Relaxed structures: I-42m Cu2ZnSiTe4(001) on I-4m2 KGa3(112)

2 cells of Cu2ZnSiTe4(001) on 1 of KGa3(112), with [110] along [11-1]; the film is strained by +3.8% and +1.4% in the plane and −3.3% along its normal. The learned potential PET-MAD placed the film on the substrate, for up to three pairs of terminations. DFT then relaxed up to 6 Å on each side of the interface, with the rest of the substrate held and the rest of the film rigid, and the same atoms of each slab alone.

The interface (16 Cu, 54 Ga, 18 K, 8 Si, 32 Te and 8 Zn atoms), relaxed in r2SCAN+rVV10:
136
Lattice="8.5341 0 0 0 8.7393 0 0 0 60.48" pbc="T T F"
Ga 2.956 5.056 7.895
K 3.104 1.651 8.424
Ga 1.631 7.281 8.465
Ga 0.594 4.917 8.98
K 5.923 4.332 9.345
Ga 3.983 7.158 9.352
Ga 5.933 8.63 9.699
Ga 8.096 7.513 9.85
K 0.111 2.156 10.687
Ga 2.682 5.317 10.655
Ga 1.935 7.783 11.137
Ga 0.244 5.705 11.451
Ga 5.174 1.273 11.598
Ga 3.613 3.447 12.112
Ga 2.808 0.905 12.591
K 5.412 6.442 12.554
Ga 6.074 2.987 13.105
K 8.119 0 13.442
Ga 8.119 4.37 13.442
Ga 1.614 3.032 13.79
Ga 4.866 0.9 14.334
K 2.297 6.554 14.369
Ga 4.153 3.47 14.758
Ga 2.481 1.338 15.245
Ga 7.459 5.708 15.393
Ga 5.787 7.84 15.88
K 7.644 2.185 16.269
Ga 5.075 5.269 16.304
Ga 8.327 7.401 16.848
Ga 1.822 0 17.196
K 1.822 4.37 17.196
Ga 3.852 7.401 17.544
K 4.534 2.185 18.123
Ga 7.103 5.269 18.087
Ga 6.391 7.84 18.512
Ga 4.719 5.708 18.998
Ga 1.163 1.338 19.146
Ga 8.025 3.47 19.633
K 1.347 6.554 20.022
Ga 7.312 0.9 20.058
Ga 2.03 3.032 20.601
K 4.059 0 20.949
Ga 4.059 4.37 20.949
Ga 6.089 3.032 21.297
Ga 0.806 0.9 21.841
K 6.771 6.554 21.876
Ga 0.094 3.47 22.265
Ga 6.956 1.338 22.752
Ga 3.4 5.708 22.9
Ga 1.728 7.84 23.386
K 3.585 2.185 23.776
Ga 1.016 5.269 23.811
Ga 4.267 7.401 24.355
K 6.314 4.359 24.705
Ga 6.318 8.719 24.73
Ga 8.357 7.288 25.126
Ga 3.1 5.269 25.536
K 0.367 2.012 25.559
Ga 2.306 7.825 26.021
Ga 5.585 1.448 26.667
Ga 0.753 5.555 26.67
Ga 4.006 3.529 27.075
K 5.902 6.555 27.441
Ga 3.077 1.01 27.466
Ga 1.822 3.201 28.3
Ga 6.343 3.253 28.316
Ga 8.363 4.622 28.843
Ga 5.14 0.611 28.992
K 8.461 0.105 29.156
K 3.003 6.136 29.529
Ga 2.796 1.471 30.13
Ga 5.134 2.887 30.463
Cu 1.043 3.293 30.635
Cu 4.79 0.114 31.258
Te 7.36 3.49 32.174
Te 3.036 3.922 32.252
Te 2.576 8.135 32.297
Te 7.048 8.178 32.275
Zn 7.178 5.896 33.734
Si 7.2 1.488 33.796
Zn 2.917 1.637 33.754
Si 2.943 6.017 33.828
Te 0.729 1.57 35.328
Te 5.113 1.573 35.299
Te 0.825 5.925 35.313
Te 5.024 5.934 35.335
Cu 5.044 3.748 36.666
Cu 0.778 3.753 36.66
Cu 0.777 8.118 36.666
Cu 5.045 8.123 36.66
Te 2.912 3.669 38.059
Te 7.178 3.827 38.057
Te 7.179 8.039 38.059
Te 2.911 8.197 38.057
Si 2.911 1.563 39.537
Zn 7.173 1.563 39.541
Zn 2.906 5.933 39.541
Si 7.178 5.933 39.537
Te 0.845 1.568 41.051
Te 4.971 1.563 41.06
Te 0.704 5.933 41.06
Te 5.112 5.938 41.051
Cu 0.777 3.748 42.395
Cu 5.045 3.753 42.39
Cu 0.778 8.123 42.39
Cu 5.044 8.118 42.395
Te 7.179 3.669 43.789
Te 2.911 3.827 43.787
Te 2.912 8.039 43.789
Te 7.178 8.197 43.787
Zn 2.906 1.563 45.27
Si 7.178 1.563 45.267
Si 2.911 5.933 45.267
Zn 7.173 5.933 45.27
Te 0.704 1.563 46.789
Te 5.112 1.568 46.781
Te 0.845 5.938 46.781
Te 4.971 5.933 46.789
Cu 5.044 3.748 48.125
Cu 0.778 3.753 48.119
Cu 0.777 8.118 48.125
Cu 5.045 8.123 48.119
Te 2.923 3.68 49.521
Te 7.165 3.827 49.521
Te 7.19 8.05 49.521
Te 2.898 8.197 49.521
Si 2.909 1.568 51
Si 7.176 5.938 51
Zn 7.17 1.567 51.065
Zn 2.903 5.937 51.065
Te 4.923 1.355 52.559
Te 0.886 1.805 52.553
Cu 5.02 3.767 52.629
Te 0.656 5.724 52.559
Te 5.153 6.175 52.553
Cu 0.753 8.136 52.629

The strained slab of I-42m Cu2ZnSiTe4(001) alone (16 Cu, 8 Si, 32 Te and 8 Zn atoms), relaxed in r2SCAN+rVV10:
64
Lattice="8.5341 0 0 0 8.7393 0 0 0 33.6" pbc="T T F"
Cu 0.926 3.376 6.513
Cu 5.193 7.745 6.511
Te 7.075 3.24 6.668
Te 3.312 3.498 6.668
Te 2.808 7.609 6.667
Te 7.579 7.868 6.667
Zn 3.059 1.183 8.15
Si 7.329 1.184 8.204
Si 3.062 5.554 8.204
Zn 7.326 5.554 8.151
Te 0.863 1.198 9.73
Te 5.257 1.169 9.728
Te 0.99 5.539 9.728
Te 5.13 5.568 9.73
Cu 0.925 3.371 11.06
Cu 5.192 3.366 11.065
Cu 0.924 7.736 11.065
Cu 5.192 7.741 11.06
Te 3.059 3.287 12.459
Te 7.325 3.445 12.457
Te 7.326 7.657 12.459
Te 3.058 7.815 12.457
Si 3.059 1.181 13.937
Zn 7.32 1.181 13.94
Zn 3.053 5.551 13.94
Si 7.326 5.551 13.937
Te 0.992 1.186 15.451
Te 5.119 1.181 15.46
Te 0.852 5.551 15.46
Te 5.259 5.555 15.451
Cu 0.924 3.366 16.795
Cu 5.192 3.371 16.789
Cu 0.925 7.741 16.789
Cu 5.192 7.736 16.795
Te 7.326 3.287 18.188
Te 3.058 3.445 18.186
Te 3.059 7.657 18.188
Te 7.325 7.815 18.186
Zn 3.053 1.181 19.67
Si 7.326 1.181 19.666
Si 3.059 5.551 19.666
Zn 7.32 5.551 19.67
Te 0.852 1.181 21.189
Te 5.259 1.186 21.181
Te 0.992 5.555 21.181
Te 5.119 5.551 21.189
Cu 0.925 3.371 22.519
Cu 5.192 3.366 22.524
Cu 0.924 7.736 22.524
Cu 5.192 7.741 22.519
Te 3.07 3.299 23.921
Te 7.312 3.445 23.921
Te 7.337 7.668 23.921
Te 3.045 7.815 23.921
Si 3.056 1.186 25.399
Si 7.323 5.556 25.399
Zn 7.318 1.185 25.465
Zn 3.05 5.555 25.465
Te 5.071 0.973 26.959
Te 1.033 1.423 26.953
Cu 5.167 3.385 27.029
Te 0.803 5.342 26.959
Te 5.3 5.793 26.953
Cu 0.9 7.755 27.029
